Relaxed structures: Pm-3m CsCl(110) on R3m InGaZnO4(11-20)

6 cells of CsCl(110) on 3 of InGaZnO4(11-20), with [1-10] along [4-40-1]; the film is strained by +4.6% and −0.8% in the plane and −1.0% along its normal. The learned potential PET-MAD placed the film on the substrate, for up to three pairs of terminations. DFT then relaxed up to 6 Å on each side of the interface, with the rest of the substrate held and the rest of the film rigid, and the same atoms of each slab alone.

The interface (42 Cl, 42 Cs, 33 Ga, 33 In, 132 O and 33 Zn atoms), relaxed in r2SCAN+rVV10:
315
Lattice="7.6439 8.5737 0 -9.5549 8.5737 0 0 0 50.4" pbc="T T F"
O -1.844 4.18 6.95
O -5.666 12.754 6.95
O 0.067 12.754 6.95
O -7.63 7.833 6.98
O -1.897 7.833 6.98
O 3.836 7.833 6.98
O 0.313 2.14 7.06
O -3.95 5.733 7.093
O 1.783 5.733 7.093
O -3.509 10.713 7.06
O 2.224 10.713 7.06
O -2.039 14.306 7.093
In -3.798 3.436 7.208
In 1.935 3.436 7.208
Ga -2.104 6.018 7.221
Ga 3.629 6.018 7.221
In -1.887 12.01 7.208
Ga -0.193 14.592 7.221
Zn -9.189 8.854 7.319
Zn -3.456 8.854 7.319
Zn 2.277 8.854 7.319
In -0.932 3.05 8.621
O -4.706 8.067 8.588
O 1.027 8.067 8.588
O 6.76 8.067 8.588
Zn -6.638 8.566 8.602
Zn -0.905 8.566 8.602
Zn 4.828 8.566 8.602
O -6.641 10.573 8.62
O -0.909 10.573 8.62
O 4.824 10.573 8.62
In -4.754 11.623 8.621
In 0.979 11.623 8.621
Ga -4.809 6.088 8.702
Ga 0.924 6.088 8.702
Ga -2.898 14.662 8.702
O -6.696 6.097 8.765
O -0.962 6.097 8.765
O 4.77 6.097 8.765
O 0.88 4.138 8.934
O -2.942 12.712 8.934
O 2.791 12.712 8.934
O -1.945 4.095 10.344
O -7.597 8.072 10.314
O -1.864 8.072 10.314
O 3.869 8.072 10.314
O -5.767 12.669 10.344
O -0.034 12.669 10.344
O -0.022 1.94 10.351
In 1.912 2.963 10.377
Ga -1.917 6.053 10.382
Ga 3.816 6.053 10.382
O -3.817 6.177 10.359
O 1.916 6.177 10.359
Zn -3.801 8.552 10.371
Zn 1.932 8.552 10.371
O -3.844 10.513 10.351
O 1.889 10.513 10.351
In -1.91 11.536 10.377
In 3.823 11.536 10.377
Ga -0.006 14.627 10.382
O -1.906 14.751 10.359
Zn -1.89 17.125 10.371
In -0.956 3.033 12.007
O 0.955 4.107 12.007
O -6.688 6.074 12.007
Ga -4.777 6.055 12.007
O -0.956 6.074 12.007
Ga 0.955 6.055 12.007
O 4.777 6.074 12.007
O -4.777 8.024 12.007
O 0.955 8.024 12.007
O 6.688 8.024 12.007
Zn -6.688 8.58 12.007
Zn -0.956 8.58 12.007
Zn 4.777 8.58 12.007
O -6.688 10.547 12.007
O -0.956 10.547 12.007
O 4.777 10.547 12.007
In -4.777 11.607 12.007
In 0.955 11.607 12.007
O -2.867 12.68 12.007
O 2.866 12.68 12.007
Ga -2.867 14.629 12.007
Zn 0 0.006 13.662
O 0 1.974 13.662
In 1.911 3.033 13.662
O -1.911 4.107 13.662
O -3.822 6.074 13.662
Ga -1.911 6.055 13.662
O 1.911 6.074 13.662
Ga 3.822 6.055 13.662
O -7.644 8.024 13.662
O -1.911 8.024 13.662
O 3.822 8.024 13.662
Zn -3.822 8.58 13.662
Zn 1.911 8.58 13.662
O -3.822 10.547 13.662
O 1.911 10.547 13.662
In -1.911 11.607 13.662
In 3.822 11.607 13.662
O -5.733 12.68 13.662
O 0 12.68 13.662
O -1.911 14.647 13.662
Ga 0 14.629 13.662
In -0.956 3.033 15.317
O 0.955 4.107 15.317
O -6.688 6.074 15.317
Ga -4.777 6.055 15.317
O -0.956 6.074 15.317
Ga 0.955 6.055 15.317
O 4.777 6.074 15.317
O -4.777 8.024 15.317
O 0.955 8.024 15.317
O 6.688 8.024 15.317
Zn -6.688 8.58 15.317
Zn -0.956 8.58 15.317
Zn 4.777 8.58 15.317
O -6.688 10.547 15.317
O -0.956 10.547 15.317
O 4.777 10.547 15.317
In -4.777 11.607 15.317
In 0.955 11.607 15.317
O -2.867 12.68 15.317
O 2.866 12.68 15.317
Ga -2.867 14.629 15.317
Zn 0 0.006 16.972
O 0 1.974 16.972
In 1.911 3.033 16.972
O -1.911 4.107 16.972
O -3.822 6.074 16.972
Ga -1.911 6.055 16.972
O 1.911 6.074 16.972
Ga 3.822 6.055 16.972
O -7.644 8.024 16.972
O -1.911 8.024 16.972
O 3.822 8.024 16.972
Zn -3.822 8.58 16.972
Zn 1.911 8.58 16.972
O -3.822 10.547 16.972
O 1.911 10.547 16.972
In -1.911 11.607 16.972
In 3.822 11.607 16.972
O -5.733 12.68 16.972
O 0 12.68 16.972
O -1.911 14.647 16.972
Ga 0 14.629 16.972
In -0.956 3.033 18.627
O 0.955 4.107 18.627
O -6.688 6.074 18.627
Ga -4.777 6.055 18.627
O -0.956 6.074 18.627
Ga 0.955 6.055 18.627
O 4.777 6.074 18.627
O -4.777 8.024 18.627
O 0.955 8.024 18.627
O 6.688 8.024 18.627
Zn -6.688 8.58 18.627
Zn -0.956 8.58 18.627
Zn 4.777 8.58 18.627
O -6.688 10.547 18.627
O -0.956 10.547 18.627
O 4.777 10.547 18.627
In -4.777 11.607 18.627
In 0.955 11.607 18.627
O -2.867 12.68 18.627
O 2.866 12.68 18.627
Ga -2.867 14.629 18.627
Ga 3.803 6.052 20.212
Zn 1.923 8.585 20.218
In -1.918 11.526 20.21
O -0.023 1.947 20.303
In 1.905 2.959 20.282
O -1.929 4.09 20.303
Ga -1.944 6.042 20.256
O 1.915 6.138 20.263
O -3.857 6.167 20.316
O -1.911 8.039 20.281
O -7.557 8.068 20.347
O 3.837 8.086 20.306
Zn -3.855 8.535 20.317
Zn -9.501 8.556 20.284
O -3.855 10.499 20.265
O 1.917 10.539 20.261
In 3.843 11.568 20.282
O -5.779 12.667 20.281
O -0.022 12.681 20.281
Ga 0.037 14.642 20.303
O -1.865 14.779 20.252
O -2.957 12.746 21.597
O 0.906 4.117 21.783
O 4.829 6.162 21.764
O 2.848 12.701 21.81
O -0.98 6.082 21.879
Ga 0.907 6.06 21.909
O 0.958 8.029 21.935
O -0.926 10.543 21.924
In 0.982 11.628 21.942
Ga -2.841 14.684 21.897
O -6.707 6.067 21.976
Ga -4.817 6.095 22.011
Zn -0.974 8.557 21.962
Zn 4.883 8.584 21.971
In -4.759 11.605 21.951
In -0.913 3.02 22.056
O -4.736 8.091 22.131
O 6.786 8.067 22.057
Zn -6.709 8.577 22.107
O -6.654 10.6 22.088
O 4.82 10.571 22.071
Zn 2.302 8.791 23.055
Ga 3.683 6.03 23.241
In -1.882 12.009 23.238
In 1.983 3.457 23.538
O 1.855 5.81 23.493
Ga -2.061 6.038 23.457
Zn -3.537 8.878 23.508
O 2.093 10.583 23.455
O -3.503 10.783 23.523
In 3.797 11.895 23.546
O -2.047 14.246 23.529
Zn 0.111 0.183 23.643
O -3.922 5.801 23.621
O 3.849 7.837 23.604
O -1.902 7.889 23.615
O 0.05 12.636 23.618
O -5.545 12.826 23.593
Ga -0.176 14.545 23.636
O 0.323 2.128 23.661
O -1.867 4.176 23.694
O -7.713 7.841 23.682
Cs -0.181 9.974 25.619
Cl 6.632 8.241 25.759
Cs -3.656 13.102 26.042
Cl 3.45 11.291 26.085
Cl 0.105 14.212 26.126
Cs -0.87 3.11 26.239
Cl 2.406 3.776 26.187
Cl -3.749 9.419 26.241
Cl -0.627 6.55 26.27
Cs 2.779 7.377 26.307
Cs -7.127 8.968 26.265
Cs -4.089 6.117 26.48
Cl 4.49 6.038 28.972
Cs -2.107 8.226 29.037
Cl 1.344 8.964 28.975
Cs 4.85 9.646 29.025
Cl -1.883 11.789 28.952
Cs 1.546 12.471 28.989
Cs -1.576 15.347 28.961
Cl 0.686 1.719 29.118
Cs 0.919 5.271 29.088
Cs -5.334 11.006 29.076
Cl -2.537 4.57 29.172
Cl -5.725 7.486 29.169
Cs -0.919 3.182 31.901
Cl 2.584 3.897 31.901
Cs -4.104 6.04 31.901
Cl -0.6 6.755 31.901
Cs 2.903 7.469 31.901
Cl 6.406 8.184 31.901
Cs -7.289 8.898 31.901
Cl -3.785 9.613 31.901
Cs -0.282 10.327 31.901
Cl 3.221 11.042 31.901
Cs -3.467 13.185 31.901
Cl 0.037 13.899 31.901
Cl 0.673 1.753 34.766
Cl -2.511 4.611 34.766
Cs 0.992 5.326 34.766
Cl 4.495 6.04 34.766
Cl -5.696 7.469 34.766
Cs -2.193 8.184 34.766
Cl 1.31 8.898 34.766
Cs 4.814 9.613 34.766
Cs -5.378 11.041 34.766
Cl -1.874 11.756 34.766
Cs 1.629 12.47 34.766
Cs -1.556 15.328 34.766
Cs -0.919 3.182 37.631
Cl 2.584 3.897 37.631
Cs -4.104 6.04 37.631
Cl -0.6 6.755 37.631
Cs 2.903 7.469 37.631
Cl 6.406 8.184 37.631
Cs -7.289 8.898 37.631
Cl -3.785 9.613 37.631
Cs -0.282 10.327 37.631
Cl 3.221 11.042 37.631
Cs -3.467 13.185 37.631
Cl 0.037 13.899 37.631
Cl 0.677 1.756 40.531
Cl -2.508 4.614 40.531
Cs 1.002 5.332 40.518
Cl 4.499 6.043 40.531
Cl -5.693 7.472 40.531
Cs -2.183 8.19 40.518
Cl 1.314 8.901 40.531
Cs 4.824 9.619 40.518
Cs -5.368 11.048 40.518
Cl -1.871 11.759 40.531
Cs 1.639 12.477 40.518
Cs -1.546 15.335 40.518
Cs -0.914 3.181 43.379
Cl 2.584 3.892 43.365
Cs -4.099 6.039 43.379
Cl -0.601 6.75 43.365
Cs 2.908 7.468 43.379
Cl 6.406 8.179 43.365
Cs -7.284 8.897 43.379
Cl -3.786 9.608 43.365
Cs -0.277 10.326 43.379
Cl 3.221 11.037 43.365
Cs -3.462 13.184 43.379
Cl 0.036 13.895 43.365

The strained slab of Pm-3m CsCl(110) alone (42 Cl and 42 Cs atoms), relaxed in r2SCAN+rVV10:
84
Lattice="7.6439 8.5737 0 -9.5549 8.5737 0 0 0 30.24" pbc="T T F"
Cs -0.906 3.199 6.505
Cl 2.593 3.912 6.524
Cs -4.09 6.057 6.505
Cl -0.592 6.77 6.525
Cs 2.916 7.486 6.505
Cl 6.415 8.199 6.525
Cs -7.276 8.915 6.505
Cl -3.777 9.628 6.525
Cs -0.269 10.344 6.505
Cl 3.23 11.057 6.525
Cs -3.454 13.202 6.505
Cl 0.045 13.915 6.525
Cl 0.684 1.77 9.358
Cl -2.501 4.628 9.358
Cs 1.003 5.344 9.373
Cl 4.506 6.057 9.358
Cl -5.686 7.486 9.358
Cs -2.182 8.202 9.373
Cl 1.321 8.915 9.358
Cs 4.825 9.631 9.373
Cs -5.367 11.06 9.373
Cl -1.864 11.773 9.358
Cs 1.64 12.489 9.373
Cs -1.545 15.347 9.373
Cs -0.91 3.201 12.257
Cl 2.594 3.916 12.257
Cs -4.095 6.059 12.257
Cl -0.591 6.774 12.257
Cs 2.912 7.488 12.257
Cl 6.416 8.202 12.257
Cs -7.28 8.917 12.257
Cl -3.776 9.631 12.257
Cs -0.273 10.346 12.257
Cl 3.231 11.06 12.257
Cs -3.458 13.204 12.257
Cl 0.046 13.918 12.257
Cl 0.683 1.772 15.122
Cl -2.502 4.63 15.122
Cs 1.001 5.345 15.122
Cl 4.505 6.059 15.122
Cl -5.687 7.488 15.122
Cs -2.184 8.202 15.122
Cl 1.32 8.917 15.122
Cs 4.823 9.631 15.122
Cs -5.369 11.06 15.122
Cl -1.865 11.775 15.122
Cs 1.638 12.489 15.122
Cs -1.547 15.347 15.122
Cs -0.91 3.201 17.987
Cl 2.594 3.916 17.987
Cs -4.095 6.059 17.987
Cl -0.591 6.774 17.987
Cs 2.912 7.488 17.987
Cl 6.416 8.202 17.987
Cs -7.28 8.917 17.987
Cl -3.776 9.631 17.987
Cs -0.273 10.346 17.987
Cl 3.231 11.06 17.987
Cs -3.458 13.204 17.987
Cl 0.046 13.918 17.987
Cl 0.687 1.775 20.886
Cl -2.498 4.633 20.886
Cs 1.011 5.351 20.873
Cl 4.509 6.062 20.886
Cl -5.683 7.491 20.886
Cs -2.174 8.209 20.873
Cl 1.324 8.92 20.886
Cs 4.833 9.638 20.873
Cs -5.359 11.067 20.873
Cl -1.861 11.778 20.886
Cs 1.648 12.496 20.873
Cs -1.537 15.354 20.873
Cs -0.905 3.2 23.735
Cl 2.593 3.911 23.72
Cs -4.09 6.058 23.735
Cl -0.592 6.769 23.72
Cs 2.917 7.487 23.735
Cl 6.415 8.198 23.72
Cs -7.275 8.916 23.735
Cl -3.777 9.627 23.72
Cs -0.268 10.345 23.735
Cl 3.23 11.056 23.72
Cs -3.453 13.203 23.735
Cl 0.045 13.914 23.72
